Relaxed structures from a DFT study of these cases:
- Pd (Fm-3m)
- pseudomorphic Pd on Rh(111)

They can include metastable forms and reference structures, such as a clean host or a free molecule. Learned potentials proposed many of the starting structures, and made any amorphous part.

Whole layers (PdRh8, net moment 0.2 μB), relaxed in r2SCAN+rVV10 with the first 2 atoms held:
9
Lattice="2.6787 0 0 1.3393 2.3198 0 0 0 37.3" pbc="T T F"
Rh 1.339 0.773 2
Rh 2.679 1.547 4.187
Rh 0 0 6.351
Rh 1.339 0.773 8.55
Rh 2.679 1.546 10.738
Rh 1.339 2.319 12.93
Rh 1.339 0.773 15.116
Rh 2.679 1.546 17.256
Pd 1.339 2.319 19.522

Whole layers (PdRh8, net moment 0.3 μB), relaxed in r2SCAN+rVV10 with the first 2 atoms held:
9
Lattice="2.6787 0 0 1.3393 2.3198 0 0 0 37.3" pbc="T T F"
Rh 1.339 0.773 2
Rh 2.679 1.547 4.187
Rh 0 0 6.349
Rh 1.339 0.773 8.547
Rh 2.679 1.546 10.732
Rh 1.34 2.319 12.922
Rh 1.34 0.773 15.107
Rh 2.679 1.546 17.251
Pd 1.34 0.773 19.531

Whole layers (PdRh8), relaxed in PBEsol with the first 2 atoms held:
9
Lattice="2.673 0 0 1.3365 2.3149 0 0 0 37.2213" pbc="T T F"
Rh 1.337 0.772 1.996
Rh 2.673 1.543 4.178
Rh 0 0 6.339
Rh 1.337 0.771 8.532
Rh 2.673 1.543 10.715
Rh 1.337 2.314 12.902
Rh 1.337 0.771 15.084
Rh 2.673 1.542 17.221
Pd 1.337 2.314 19.47

Whole layers (PdRh8), relaxed in rev-vdW-DF2 with the first 2 atoms held:
9
Lattice="2.6953 0 0 1.3476 2.3342 0 0 0 37.5313" pbc="T T F"
Rh 1.348 0.778 2.012
Rh 2.695 1.556 4.213
Rh 0 0 6.391
Rh 1.348 0.778 8.602
Rh 2.695 1.556 10.803
Rh 2.695 0 13.008
Rh 1.347 0.778 15.208
Rh 2.695 1.557 17.363
Pd 2.695 0 19.64

Whole layers (PdRh8), relaxed in RPBE with the first 2 atoms held:
9
Lattice="2.725 0 0 1.3625 2.36 0 0 0 37.946" pbc="T T F"
Rh 1.363 0.787 2.035
Rh 2.725 1.573 4.26
Rh 0 0 6.46
Rh 1.363 0.787 8.696
Rh 2.725 1.573 10.921
Rh 0 0 13.151
Rh 1.363 0.787 15.376
Rh 2.725 1.573 17.551
Pd 0 0 19.862

Whole layers (Pd2Rh8, net moment 0.2 μB), relaxed in r2SCAN+rVV10 with the first 2 atoms held:
10
Lattice="2.6787 0 0 1.3393 2.3198 0 0 0 37.3" pbc="T T F"
Rh 1.339 0.773 2
Rh 2.679 1.547 4.187
Rh 0 0 6.353
Rh 1.339 0.773 8.551
Rh 2.679 1.546 10.738
Rh 0 0 12.931
Rh 1.339 0.773 15.114
Rh 2.679 1.546 17.27
Pd 0 0 19.514
Pd 1.339 0.773 21.826

Whole layers (Pd2Rh8, net moment 0.2 μB), relaxed in r2SCAN+rVV10 with the first 2 atoms held:
10
Lattice="2.6787 0 0 1.3393 2.3198 0 0 0 37.3" pbc="T T F"
Rh 1.339 0.773 2
Rh 2.679 1.547 4.187
Rh 0 0 6.354
Rh 1.339 0.773 8.551
Rh 2.679 1.547 10.739
Rh 0 0 12.93
Rh 1.339 0.773 15.113
Rh 2.679 1.547 17.269
Pd 0 0 19.518
Pd 2.679 1.547 21.847

Whole layers (Pd2Rh8), relaxed in PBEsol with the first 2 atoms held:
10
Lattice="2.673 0 0 1.3365 2.3149 0 0 0 37.2213" pbc="T T F"
Rh 1.337 0.772 1.996
Rh 2.673 1.543 4.178
Rh 0 0 6.339
Rh 1.337 0.771 8.532
Rh 2.673 1.543 10.714
Rh 0 0 12.903
Rh 1.337 0.771 15.082
Rh 2.673 1.543 17.234
Pd 1.336 2.314 19.466
Pd 1.336 0.771 21.76

Whole layers (Pd2Rh8), relaxed in rev-vdW-DF2 with the first 2 atoms held:
10
Lattice="2.6953 0 0 1.3476 2.3342 0 0 0 37.5313" pbc="T T F"
Rh 1.348 0.778 2.012
Rh 2.695 1.556 4.213
Rh 0 0 6.392
Rh 1.348 0.778 8.602
Rh 2.695 1.556 10.803
Rh 0 0 13.009
Rh 1.348 0.778 15.206
Rh 2.695 1.556 17.375
Pd 0 0 19.631
Pd 1.348 0.778 21.955

Whole layers (Pd2Rh8), relaxed in RPBE with the first 2 atoms held:
10
Lattice="2.725 0 0 1.3625 2.36 0 0 0 37.946" pbc="T T F"
Rh 1.363 0.787 2.035
Rh 2.725 1.573 4.26
Rh 0 0 6.459
Rh 1.363 0.786 8.695
Rh 2.725 1.573 10.92
Rh 1.363 2.36 13.15
Rh 1.363 0.786 15.37
Rh 2.725 1.573 17.561
Pd 1.363 2.359 19.852
Pd 1.363 0.786 22.22

Whole layers (Pd3Rh8, net moment 0.5 μB), relaxed in r2SCAN+rVV10 with the first 2 atoms held:
11
Lattice="2.6787 0 0 1.3393 2.3198 0 0 0 37.3" pbc="T T F"
Rh 1.339 0.773 2
Rh 2.679 1.547 4.187
Rh 0 0 6.354
Rh 1.339 0.774 8.552
Rh 2.679 1.547 10.739
Rh 0 0.001 12.931
Rh 1.34 0.774 15.116
Rh 2.679 1.547 17.271
Pd 0.001 0.001 19.525
Pd 1.34 0.774 21.83
Pd 2.68 1.547 24.144

Whole layers (Pd3Rh8, net moment 0.5 μB), relaxed in r2SCAN+rVV10 with the first 2 atoms held:
11
Lattice="2.6787 0 0 1.3393 2.3198 0 0 0 37.3" pbc="T T F"
Rh 1.339 0.773 2
Rh 2.679 1.547 4.187
Rh 0 0 6.354
Rh 1.339 0.773 8.552
Rh 2.679 1.547 10.739
Rh 0 0 12.931
Rh 1.34 0.774 15.115
Rh 2.679 1.547 17.271
Pd 0 0.001 19.524
Pd 1.34 0.774 21.833
Pd 0 0.001 24.158

Whole layers (Pd3Rh8), relaxed in PBEsol with the first 2 atoms held:
11
Lattice="2.673 0 0 1.3365 2.3149 0 0 0 37.2213" pbc="T T F"
Rh 1.337 0.772 1.996
Rh 2.673 1.543 4.178
Rh 0 0 6.339
Rh 1.336 0.771 8.532
Rh 2.672 1.543 10.714
Rh 4.009 2.314 12.901
Rh 1.335 0.771 15.081
Rh 2.672 1.542 17.232
Pd 4.008 2.314 19.473
Pd 1.335 0.77 21.764
Pd 2.671 1.542 24.061

Whole layers (Pd3Rh8), relaxed in rev-vdW-DF2 with the first 2 atoms held:
11
Lattice="2.6953 0 0 1.3476 2.3342 0 0 0 37.5313" pbc="T T F"
Rh 1.348 0.778 2.012
Rh 2.695 1.556 4.213
Rh 0 0 6.392
Rh 1.348 0.778 8.603
Rh 2.695 1.556 10.804
Rh 0 0 13.009
Rh 1.348 0.778 15.207
Rh 2.695 1.556 17.375
Pd 0 0 19.64
Pd 1.348 0.778 21.96
Pd 2.695 1.556 24.287

Whole layers (Pd3Rh8), relaxed in RPBE with the first 2 atoms held:
11
Lattice="2.725 0 0 1.3625 2.36 0 0 0 37.946" pbc="T T F"
Rh 1.363 0.787 2.035
Rh 2.725 1.573 4.26
Rh 0 0 6.46
Rh 1.363 0.787 8.696
Rh 2.725 1.574 10.921
Rh 0.001 0.001 13.151
Rh 1.363 0.788 15.372
Rh 2.726 1.574 17.562
Pd 0.001 0.001 19.863
Pd 1.364 0.788 22.229
Pd 2.727 1.575 24.601

Whole layers (PdRh8, net moment 0.9 μB), relaxed in r2SCAN+rVV10 with the first 2 atoms held:
9
Lattice="2.6787 0 0 1.3393 2.3198 0 0 0 37.3" pbc="T T F"
Rh 1.339 0.773 2
Rh 2.679 1.547 4.187
Rh 0 0 6.355
Rh 1.339 0.774 8.552
Rh 2.679 1.547 10.743
Rh 2.679 0.001 12.925
Rh 1.339 0.774 15.089
Pd 2.679 1.548 17.354
Rh 2.679 0.001 19.587

Whole layers (PdRh8, net moment 1.1 μB), relaxed in r2SCAN+rVV10 with the first 2 atoms held:
9
Lattice="2.6787 0 0 1.3393 2.3198 0 0 0 37.3" pbc="T T F"
Rh 1.339 0.773 2
Rh 2.679 1.547 4.187
Rh 0 0 6.355
Rh 1.339 0.773 8.552
Rh 2.679 1.547 10.742
Rh 0 0 12.923
Rh 1.34 0.773 15.084
Pd 2.679 1.546 17.359
Rh 1.34 0.773 19.61

Whole layers (PdRh8, net moment 0.2 μB), relaxed in PBEsol with the first 2 atoms held:
9
Lattice="2.673 0 0 1.3365 2.3149 0 0 0 37.2213" pbc="T T F"
Rh 1.337 0.772 1.996
Rh 2.673 1.543 4.178
Rh 0 0 6.34
Rh 1.337 0.772 8.532
Rh 2.673 1.543 10.718
Rh 0 0 12.898
Rh 1.337 0.772 15.06
Pd 2.673 1.543 17.293
Rh 0 0 19.505

Whole layers (PdRh8, net moment 0.5 μB), relaxed in rev-vdW-DF2 with the first 2 atoms held:
9
Lattice="2.6953 0 0 1.3476 2.3342 0 0 0 37.5313" pbc="T T F"
Rh 1.348 0.778 2.012
Rh 2.695 1.556 4.213
Rh 2.695 0 6.393
Rh 1.348 0.778 8.603
Rh 2.695 1.557 10.807
Rh 2.695 0.001 13.005
Rh 1.347 0.779 15.185
Pd 2.695 1.557 17.444
Rh 2.695 0.001 19.681

Whole layers (PdRh8, net moment 0.8 μB), relaxed in RPBE with the first 2 atoms held:
9
Lattice="2.725 0 0 1.3625 2.36 0 0 0 37.946" pbc="T T F"
Rh 1.363 0.787 2.035
Rh 2.725 1.573 4.26
Rh 0 0 6.461
Rh 1.363 0.787 8.697
Rh 2.725 1.573 10.926
Rh 0 0 13.147
Rh 1.363 0.787 15.347
Pd 2.725 1.573 17.649
Rh 0 0 19.923
